Relaxed structures from a DFT study of the etch step *Hf + *OH + HI(g) → *Hf-I + H2O(g) (HI turning OH into H2O) on hydroxylated monoclinic HfO2(-111), with 2.3 terminal OH, 2.3 bridging OH and 2.3 H2O per nm²

They can include metastable forms and reference structures, such as a clean host or a free molecule. Learned potentials proposed many of the starting structures, and made any amorphous part.

A slab (H23Hf36IO83), relaxed in r2SCAN+rVV10 with the first 54 atoms held:
143
Lattice="11.8704 0 0 -4.9449 11.0328 0 0 0 27.5" pbc="T T F"
H 5.781 0.335 6.001
H 0.175 4.016 6.001
H 6.436 7.677 6
H 2.74 1.61 6.149
H 3.403 8.965 6.148
O 3.085 2.509 6.249
H 2.27 3.106 6.204
H 9.008 5.277 6.155
H 8.532 6.772 6.205
O 3.746 9.864 6.249
H 2.931 10.46 6.204
O -2.521 6.178 6.25
O 6.57 0.337 6.549
O 7.226 7.679 6.548
O 0.965 4.016 6.55
H 7.351 2.435 6.778
H 1.745 6.111 6.779
H -3.86 9.795 6.774
O 7.866 3.129 7.224
O 2.26 6.805 7.224
O -3.345 10.486 7.223
O 10.631 0.476 7.784
O 5.025 4.154 7.785
O -0.58 7.831 7.784
O 4.208 0.469 7.934
O -1.397 4.146 7.936
O 4.867 7.824 7.935
Hf 9.511 2.274 8.338
Hf 3.906 5.952 8.338
Hf -1.699 9.63 8.337
Hf 3.778 2.548 8.42
Hf -1.828 6.225 8.42
Hf 4.438 9.903 8.42
O 8.237 0.675 8.486
O 2.632 4.353 8.487
O -2.974 8.031 8.483
Hf 6.253 0.118 8.597
O 1.75 1.951 8.561
Hf 0.649 3.796 8.598
O 8.016 5.628 8.565
Hf 6.913 7.473 8.598
O 2.41 9.307 8.561
Hf 0.501 0.396 8.899
Hf 6.766 4.074 8.9
Hf 1.161 7.751 8.899
O 5.815 2.093 9.198
O 0.21 5.771 9.199
O 6.476 9.449 9.198
O -0.583 2.231 9.48
O 5.682 5.909 9.48
O 0.077 9.586 9.479
O 8.479 3.11 9.806
O 2.873 6.789 9.806
O -2.731 10.466 9.805
O 3.738 2.85 10.46
O -1.86 6.53 10.464
O 4.399 10.21 10.457
O 6.618 0.162 10.836
O 1.018 3.857 10.845
O 7.281 7.514 10.839
O 0.201 0.293 11.021
O 6.468 3.971 11.023
O 0.868 7.642 11.026
Hf 5.463 1.992 11.36
Hf -0.147 5.674 11.361
Hf 6.122 9.352 11.358
O 4.205 0.412 11.6
Hf -0.266 2.298 11.618
O -1.403 4.093 11.583
Hf 6 5.971 11.62
O 4.862 7.77 11.587
Hf 0.396 9.648 11.619
O 9.653 1.686 11.831
Hf 8.509 3.488 11.813
O 4.035 5.365 11.825
Hf 2.91 7.175 11.808
O -1.56 9.032 11.821
Hf -2.703 10.84 11.808
Hf 8.392 0.102 12.041
Hf 2.793 3.772 12.043
Hf -2.819 7.454 12.045
O 1.763 1.807 12.385
O 8.037 5.483 12.396
O 2.43 9.166 12.395
O 7.234 1.94 12.568
O 1.626 5.622 12.618
O -3.977 9.288 12.563
O 4.504 2.913 12.939
O 5.162 10.267 12.936
O -1.085 6.577 12.961
O -0.231 2.709 13.626
O 6.032 6.358 13.623
O 0.422 10.002 13.629
O 8.843 3.553 13.943
O 3.223 7.251 13.938
O -2.376 10.907 13.926
O 8.034 0.005 14.192
O 2.416 3.67 14.194
O -3.169 7.358 14.191
Hf 1.481 1.7 14.518
Hf 7.745 5.385 14.526
Hf 2.142 9.067 14.537
O 0.225 0.141 14.792
Hf 7.598 1.98 14.803
O 6.498 3.826 14.84
Hf 2.008 5.656 14.76
Hf -3.613 9.332 14.792
O 5.616 1.417 14.909
O 0.907 7.489 14.916
O 6.272 8.777 14.917
Hf 4.469 3.229 14.978
Hf -1.132 6.913 14.991
Hf 5.13 10.589 14.972
Hf -1.263 3.501 15.114
O 0.054 5.105 15.059
Hf 4.998 7.194 15.103
Hf -0.613 10.871 15.088
O 4.044 5.293 15.365
O -1.565 8.993 15.435
O 9.641 1.631 15.461
O 3.214 1.616 15.621
O -2.373 5.307 15.628
O 3.885 8.994 15.635
O 0.348 2.554 16.2
O 6.649 6.338 16.19
O 1.028 10.012 16.203
H 7.161 7.024 16.651
H 1.542 10.695 16.666
O 7.288 1.773 16.85
H 0.872 3.147 16.77
O -3.914 9.133 16.839
O 5.105 3.176 17.145
O 5.846 10.665 17.13
H 11.148 0.53 17.206
H 5.973 2.665 17.197
O -0.747 7.183 17.222
H 6.649 10.059 17.192
H -0.311 8.049 17.251
H 8.072 1.766 17.406
H -3.13 9.106 17.395
H 5.276 4.071 17.462
H -0.077 6.554 17.585
I 1.98 5.339 17.805

A slab (H23Hf36IO83), relaxed in r2SCAN+rVV10 with the first 54 atoms held:
143
Lattice="11.8704 0 0 -4.9449 11.0328 0 0 0 27.5" pbc="T T F"
H 5.781 0.335 6.001
H 0.175 4.016 6.001
H 6.436 7.677 6
H 2.74 1.61 6.149
H 3.403 8.965 6.148
O 3.085 2.509 6.249
H 2.27 3.106 6.204
H 9.008 5.277 6.155
H 8.532 6.772 6.205
O 3.746 9.864 6.249
H 2.931 10.46 6.204
O -2.521 6.178 6.25
O 6.57 0.337 6.549
O 7.226 7.679 6.548
O 0.965 4.016 6.55
H 7.351 2.435 6.778
H 1.745 6.111 6.779
H -3.86 9.795 6.774
O 7.866 3.129 7.224
O 2.26 6.805 7.224
O -3.345 10.486 7.223
O 10.631 0.476 7.784
O 5.025 4.154 7.785
O -0.58 7.831 7.784
O 4.208 0.469 7.934
O -1.397 4.146 7.936
O 4.867 7.824 7.935
Hf 9.511 2.274 8.338
Hf 3.906 5.952 8.338
Hf -1.699 9.63 8.337
Hf 3.778 2.548 8.42
Hf -1.828 6.225 8.42
Hf 4.438 9.903 8.42
O 8.237 0.675 8.486
O 2.632 4.353 8.487
O -2.974 8.031 8.483
Hf 6.253 0.118 8.597
O 1.75 1.951 8.561
Hf 0.649 3.796 8.598
O 8.016 5.628 8.565
Hf 6.913 7.473 8.598
O 2.41 9.307 8.561
Hf 0.501 0.396 8.899
Hf 6.766 4.074 8.9
Hf 1.161 7.751 8.899
O 5.815 2.093 9.198
O 0.21 5.771 9.199
O 6.476 9.449 9.198
O -0.583 2.231 9.48
O 5.682 5.909 9.48
O 0.077 9.586 9.479
O 8.479 3.11 9.806
O 2.873 6.789 9.806
O -2.731 10.466 9.805
O 3.737 2.845 10.462
O -1.862 6.526 10.465
O 4.399 10.207 10.456
O 6.616 0.164 10.836
O 1.017 3.857 10.846
O 7.281 7.513 10.841
O 0.201 0.292 11.02
O 6.468 3.971 11.023
O 0.867 7.64 11.026
Hf 5.462 1.993 11.363
Hf -0.147 5.673 11.36
Hf 6.122 9.352 11.358
O 4.206 0.412 11.61
Hf -0.266 2.297 11.619
O -1.403 4.093 11.588
Hf 5.999 5.97 11.621
O 4.864 7.77 11.589
Hf 0.396 9.646 11.618
O 9.652 1.685 11.828
Hf 8.509 3.488 11.813
O 4.032 5.366 11.817
Hf 2.912 7.176 11.807
O -1.563 9.031 11.816
Hf -2.703 10.839 11.808
Hf 8.392 0.1 12.037
Hf 2.794 3.77 12.044
Hf -2.82 7.451 12.047
O 1.762 1.806 12.386
O 8.034 5.481 12.401
O 2.429 9.167 12.39
O 7.234 1.94 12.569
O 1.626 5.621 12.62
O -3.976 9.289 12.564
O 4.509 2.927 12.942
O 5.163 10.27 12.933
O -1.08 6.582 12.962
O -0.236 2.699 13.628
O 6.022 6.34 13.626
O 0.413 9.973 13.629
O 8.831 3.548 13.946
O 3.218 7.255 13.934
O -2.378 10.909 13.931
O 2.413 3.661 14.193
O -3.172 7.355 14.189
O 3.088 11.029 14.185
Hf 1.48 1.699 14.522
Hf 7.738 5.383 14.537
Hf 2.141 9.062 14.537
O 0.221 0.139 14.792
Hf 7.588 1.968 14.797
Hf 2.004 5.652 14.752
Hf -3.617 9.329 14.791
O 5.604 1.405 14.86
O 6.498 3.813 14.892
O 0.911 7.481 14.939
O 6.267 8.778 14.904
Hf 4.473 3.237 14.984
Hf -1.134 6.909 14.992
Hf 5.127 10.585 14.969
Hf -1.271 3.496 15.111
O 0.049 5.097 15.052
Hf 4.997 7.189 15.108
Hf -0.613 10.864 15.082
O 4.026 5.298 15.35
O -1.569 8.985 15.438
O 9.626 1.63 15.465
O 3.211 1.619 15.645
O -2.374 5.306 15.627
O 3.885 8.99 15.638
O 0.333 2.542 16.2
O 6.663 6.363 16.171
O 1.031 10.025 16.2
H 7.17 7.041 16.648
H 1.549 10.73 16.63
O 7.248 1.643 16.837
H 0.849 3.145 16.769
O -3.919 9.137 16.838
O 5.132 3.124 17.139
O 5.842 10.674 17.128
H 11.146 0.54 17.191
H 5.954 2.541 17.209
O -0.735 7.159 17.228
H 6.645 10.068 17.193
H -0.273 8.011 17.26
H 8.032 1.653 17.393
H -3.133 9.098 17.39
H -0.087 6.507 17.585
H 4.487 2.857 17.801
I 1.965 5.228 17.816

A slab (H23Hf36IO83), relaxed in r2SCAN+rVV10 with the first 54 atoms held:
143
Lattice="11.8704 0 0 -4.9449 11.0328 0 0 0 27.5" pbc="T T F"
H 5.78 0.34 6
H 0.18 4.02 6
H 6.44 7.68 6
H 2.74 1.61 6.15
H 2.27 3.11 6.2
H 9.01 5.28 6.15
H 8.53 6.77 6.2
H 3.4 8.96 6.15
H 2.93 10.46 6.2
O 3.08 2.51 6.25
O -2.52 6.18 6.25
O 3.75 9.86 6.25
O 6.57 0.34 6.55
O 0.96 4.02 6.55
O 7.23 7.68 6.55
H 7.35 2.44 6.78
H 1.75 6.11 6.78
H -3.86 9.79 6.77
O 7.87 3.13 7.22
O 2.26 6.81 7.22
O -3.34 10.49 7.22
O 10.63 0.48 7.78
O 5.03 4.15 7.78
O -0.58 7.83 7.78
O 4.21 0.47 7.93
O -1.4 4.15 7.94
O 4.87 7.82 7.94
Hf 9.51 2.27 8.34
Hf 3.91 5.95 8.34
Hf -1.7 9.63 8.34
Hf 3.78 2.55 8.42
Hf -1.83 6.22 8.42
Hf 4.44 9.9 8.42
O 8.24 0.68 8.49
O 2.63 4.35 8.49
O -2.97 8.03 8.48
Hf 6.25 0.12 8.6
O 1.75 1.95 8.56
Hf 0.65 3.8 8.6
O 8.02 5.63 8.57
Hf 6.91 7.47 8.6
O 2.41 9.31 8.56
Hf 0.5 0.4 8.9
Hf 6.77 4.07 8.9
Hf 1.16 7.75 8.9
O 5.82 2.09 9.2
O 0.21 5.77 9.2
O 6.48 9.45 9.2
O -0.58 2.23 9.48
O 5.68 5.91 9.48
O 0.08 9.59 9.48
O 8.48 3.11 9.81
O 2.87 6.79 9.81
O -2.73 10.47 9.81
O 3.742 2.852 10.46
O -1.859 6.53 10.467
O 4.4 10.21 10.457
O 6.619 0.163 10.839
O 1.019 3.857 10.847
O 7.282 7.513 10.84
O 0.201 0.294 11.023
O 6.469 3.973 11.022
O 0.866 7.643 11.028
Hf 5.464 1.993 11.363
Hf -0.147 5.674 11.362
Hf 6.123 9.353 11.36
O 4.206 0.413 11.603
Hf -0.265 2.299 11.619
O -1.402 4.093 11.585
Hf 6.001 5.972 11.623
O 4.863 7.771 11.588
Hf 0.397 9.649 11.621
O 9.654 1.686 11.833
Hf 8.51 3.488 11.815
O 4.036 5.366 11.826
Hf 2.91 7.176 11.81
O -1.56 9.033 11.823
Hf -2.702 10.841 11.811
Hf 8.393 0.102 12.041
Hf 2.794 3.772 12.044
Hf -2.818 7.454 12.046
O 1.764 1.808 12.386
O 8.037 5.483 12.398
O 2.431 9.166 12.396
O 7.235 1.941 12.57
O 1.627 5.623 12.62
O -3.976 9.288 12.565
O 4.505 2.915 12.941
O 5.162 10.267 12.937
O -1.084 6.577 12.963
O -0.23 2.709 13.628
O 6.032 6.358 13.625
O 0.422 10.002 13.631
O 8.844 3.554 13.946
O 3.224 7.251 13.94
O -2.375 10.907 13.929
O 8.035 0.006 14.192
O 2.417 3.67 14.195
O -3.169 7.358 14.193
Hf 1.482 1.701 14.519
Hf 7.746 5.386 14.528
Hf 2.142 9.067 14.539
O 0.225 0.141 14.793
Hf 7.599 1.98 14.805
O 6.499 3.827 14.843
Hf 2.009 5.656 14.762
Hf -3.613 9.332 14.794
O 5.617 1.418 14.909
O 0.907 7.489 14.917
O 6.273 8.778 14.918
Hf 4.47 3.23 14.98
Hf -1.132 6.913 14.993
Hf 5.131 10.59 14.973
Hf -1.262 3.502 15.115
O 0.055 5.105 15.06
Hf 4.999 7.195 15.105
Hf -0.612 10.871 15.09
O 4.045 5.293 15.366
O -1.564 8.993 15.437
O 9.642 1.632 15.463
O 3.215 1.617 15.623
O -2.372 5.307 15.63
O 3.886 8.995 15.637
O 0.349 2.555 16.202
O 6.65 6.339 16.192
O 1.029 10.013 16.205
H 7.162 7.024 16.653
H 1.543 10.697 16.667
H 0.873 3.147 16.772
O -3.913 9.134 16.841
O 7.289 1.77 16.851
O 5.106 3.176 17.146
O 5.846 10.666 17.131
H 11.148 0.531 17.207
H 5.974 2.664 17.198
O -0.746 7.183 17.224
H 6.65 10.06 17.193
H -0.312 8.05 17.253
H 8.072 1.764 17.408
H -3.13 9.108 17.396
H 5.279 4.071 17.463
H -0.077 6.554 17.587
I 1.981 5.34 17.807

A slab (H23Hf36IO83), relaxed in r2SCAN+rVV10 with the first 54 atoms held:
143
Lattice="11.8704 0 0 -4.9449 11.0328 0 0 0 27.5" pbc="T T F"
H 5.78 0.34 6
H 0.18 4.02 6
H 6.44 7.68 6
H 2.74 1.61 6.15
H 2.27 3.11 6.2
H 9.01 5.28 6.15
H 8.53 6.77 6.2
H 3.4 8.96 6.15
H 2.93 10.46 6.2
O 3.08 2.51 6.25
O -2.52 6.18 6.25
O 3.75 9.86 6.25
O 6.57 0.34 6.55
O 0.96 4.02 6.55
O 7.23 7.68 6.55
H 7.35 2.44 6.78
H 1.75 6.11 6.78
H -3.86 9.79 6.77
O 7.87 3.13 7.22
O 2.26 6.81 7.22
O -3.34 10.49 7.22
O 10.63 0.48 7.78
O 5.03 4.15 7.78
O -0.58 7.83 7.78
O 4.21 0.47 7.93
O -1.4 4.15 7.94
O 4.87 7.82 7.94
Hf 9.51 2.27 8.34
Hf 3.91 5.95 8.34
Hf -1.7 9.63 8.34
Hf 3.78 2.55 8.42
Hf -1.83 6.22 8.42
Hf 4.44 9.9 8.42
O 8.24 0.68 8.49
O 2.63 4.35 8.49
O -2.97 8.03 8.48
Hf 6.25 0.12 8.6
O 1.75 1.95 8.56
Hf 0.65 3.8 8.6
O 8.02 5.63 8.57
Hf 6.91 7.47 8.6
O 2.41 9.31 8.56
Hf 0.5 0.4 8.9
Hf 6.77 4.07 8.9
Hf 1.16 7.75 8.9
O 5.82 2.09 9.2
O 0.21 5.77 9.2
O 6.48 9.45 9.2
O -0.58 2.23 9.48
O 5.68 5.91 9.48
O 0.08 9.59 9.48
O 8.48 3.11 9.81
O 2.87 6.79 9.81
O -2.73 10.47 9.81
O 3.746 2.863 10.458
O -1.865 6.536 10.462
O 4.398 10.194 10.457
O 6.62 0.164 10.839
O 1.018 3.844 10.838
O 7.276 7.51 10.848
O 0.202 0.292 11.025
O 6.472 3.98 11.023
O 0.86 7.651 11.022
Hf 5.461 1.998 11.363
Hf -0.145 5.673 11.359
Hf 6.125 9.35 11.364
O 4.203 0.42 11.595
Hf -0.258 2.295 11.616
O -1.401 4.09 11.583
Hf 5.999 5.977 11.65
O 4.871 7.761 11.625
Hf 0.395 9.655 11.62
O 9.655 1.675 11.822
Hf 8.514 3.474 11.797
O 4.049 5.371 11.842
Hf 2.898 7.17 11.809
O -1.56 9.042 11.821
Hf -2.702 10.845 11.811
Hf 8.393 0.096 12.037
Hf 2.789 3.784 12.043
Hf -2.811 7.466 12.045
O 1.781 1.811 12.387
O 8.043 5.477 12.39
O 2.42 9.164 12.395
O 7.235 1.942 12.568
O 1.632 5.625 12.569
O -3.973 9.291 12.569
O 4.519 2.934 12.939
O -1.101 6.587 12.945
O 5.149 10.235 12.941
O -0.225 2.694 13.614
O 0.41 10.03 13.631
O 6.069 6.345 13.713
O 8.85 3.545 13.919
O 3.23 7.248 13.944
O -2.368 10.903 13.939
O 8.039 0.014 14.18
O 2.431 3.68 14.187
O -3.181 7.35 14.207
Hf 1.484 1.701 14.513
Hf 7.816 5.344 14.474
Hf 2.122 9.082 14.524
O 0.193 0.16 14.69
Hf 7.59 1.971 14.804
Hf 1.996 5.65 14.806
O 0.899 7.505 14.833
Hf -3.604 9.354 14.808
O 5.608 1.42 14.897
O 6.525 3.834 14.875
O 0.031 5.091 14.939
Hf 4.474 3.237 14.976
Hf -1.121 6.91 14.979
O 6.296 8.77 15.006
Hf 5.134 10.605 14.976
Hf -1.252 3.505 15.095
Hf 4.938 7.232 15.104
Hf -0.622 10.868 15.114
O 4.041 5.309 15.432
O -1.549 8.942 15.434
O 9.633 1.644 15.465
O 3.225 1.638 15.615
O -2.355 5.278 15.615
O 3.866 9.012 15.628
O 0.376 2.616 16.194
O 1.04 10.023 16.2
H 1.558 10.728 16.634
H 0.905 3.272 16.677
O 7.261 1.652 16.839
O -3.679 9.898 16.793
O 1.714 5.475 16.859
H 6.774 10.356 17.143
O 5.836 10.769 17.108
H 10.945 0.685 17.208
H 5.916 2.565 17.196
O 5.111 3.166 17.152
H 0.391 6.351 17.2
O -0.441 6.925 17.152
I 6.704 6.382 17.289
H -0.13 7.829 17.295
H 8.039 1.66 17.403
H 5.452 4.048 17.388
H 2.503 5.493 17.407
H -3.136 9.421 17.424

A slab (H23Hf36IO83), relaxed in r2SCAN+rVV10 with the first 54 atoms held:
143
Lattice="11.8704 0 0 -4.9449 11.0328 0 0 0 27.5" pbc="T T F"
H 5.781 0.335 6.001
H 0.175 4.016 6.001
H 6.436 7.677 6
H 2.74 1.61 6.149
H 3.403 8.965 6.148
O 3.085 2.509 6.249
H 2.27 3.106 6.204
H 9.008 5.277 6.155
H 8.532 6.772 6.205
O 3.746 9.864 6.249
H 2.931 10.46 6.204
O -2.521 6.178 6.25
O 6.57 0.337 6.549
O 7.226 7.679 6.548
O 0.965 4.016 6.55
H 7.351 2.435 6.778
H 1.745 6.111 6.779
H -3.86 9.795 6.774
O 7.866 3.129 7.224
O 2.26 6.805 7.224
O -3.345 10.486 7.223
O 10.631 0.476 7.784
O 5.025 4.154 7.785
O -0.58 7.831 7.784
O 4.208 0.469 7.934
O -1.397 4.146 7.936
O 4.867 7.824 7.935
Hf 9.511 2.274 8.338
Hf 3.906 5.952 8.338
Hf -1.699 9.63 8.337
Hf 3.778 2.548 8.42
Hf -1.828 6.225 8.42
Hf 4.438 9.903 8.42
O 8.237 0.675 8.486
O 2.632 4.353 8.487
O -2.974 8.031 8.483
Hf 6.253 0.118 8.597
O 1.75 1.951 8.561
Hf 0.649 3.796 8.598
O 8.016 5.628 8.565
Hf 6.913 7.473 8.598
O 2.41 9.307 8.561
Hf 0.501 0.396 8.899
Hf 6.766 4.074 8.9
Hf 1.161 7.751 8.899
O 5.815 2.093 9.198
O 0.21 5.771 9.199
O 6.476 9.449 9.198
O -0.583 2.231 9.48
O 5.682 5.909 9.48
O 0.077 9.586 9.479
O 8.479 3.11 9.806
O 2.873 6.789 9.806
O -2.731 10.466 9.805
O 3.743 2.836 10.452
O -1.866 6.522 10.47
O 4.397 10.21 10.454
O 6.619 0.161 10.835
O 1.01 3.862 10.85
O 7.284 7.509 10.844
O 0.196 0.295 11.025
O 6.469 3.971 11.023
O 0.866 7.643 11.021
Hf 5.474 1.986 11.357
Hf -0.161 5.676 11.351
Hf 6.128 9.358 11.355
O 4.208 0.41 11.607
O -1.408 4.095 11.597
Hf 5.996 5.967 11.622
O 4.868 7.769 11.57
Hf 0.392 9.648 11.617
Hf -0.271 2.308 11.661
O 9.655 1.684 11.846
Hf 8.512 3.483 11.826
O 4.025 5.367 11.814
Hf 2.922 7.196 11.787
O -1.563 9.027 11.809
Hf -2.705 10.837 11.807
Hf 8.392 0.096 12.04
Hf 2.804 3.756 12.013
Hf -2.822 7.459 12.055
O 1.765 1.805 12.366
O 8.026 5.483 12.403
O 2.422 9.169 12.385
O 7.238 1.937 12.565
O 1.62 5.631 12.597
O -3.977 9.289 12.555
O 4.518 2.917 12.925
O 5.148 10.242 12.933
O -1.056 6.587 12.981
O 5.972 6.314 13.64
O 0.404 9.963 13.635
O -0.224 2.731 13.679
O 3.228 7.254 13.902
O -2.367 10.894 13.927
O 8.837 3.552 13.982
O 2.456 3.668 14.148
O -3.188 7.371 14.176
O 3.069 11.022 14.182
Hf 1.481 1.687 14.499
Hf 7.736 5.38 14.516
Hf 2.143 9.072 14.538
Hf 1.979 5.652 14.638
O 0.217 0.113 14.738
Hf 7.603 1.974 14.796
O 6.469 3.83 14.827
Hf -3.622 9.328 14.802
O 5.599 1.42 14.877
O 6.268 8.748 14.948
Hf 4.461 3.209 14.971
Hf -1.119 6.938 15.006
O 0.938 7.482 15.019
Hf 5.13 10.589 14.968
Hf 4.968 7.191 15.12
Hf -0.609 10.858 15.097
O 0.116 5.109 15.206
Hf -1.273 3.507 15.263
O 9.64 1.584 15.395
O -1.559 8.974 15.444
O -2.363 5.36 15.545
O 3.225 1.615 15.621
O 3.843 5.351 15.559
O 3.872 8.975 15.637
O 0.465 2.516 16.123
O 6.609 6.291 16.2
O 1.064 10.054 16.189
H 1.575 10.752 16.634
H 7.12 6.94 16.706
O 7.268 1.783 16.83
O -3.885 9.252 16.853
H 0.736 2.692 17.027
O 5.137 3.23 17.125
O 5.779 10.616 17.131
H 5.982 2.658 17.154
H 6.655 10.121 17.206
H 5.433 4.13 17.319
O -0.994 6.911 17.293
H 10.88 0.499 17.402
H 8.026 1.941 17.409
H -3.092 9.201 17.393
H -1.11 6.019 17.689
H -0.246 7.342 17.72
I 10.154 3.603 18.283
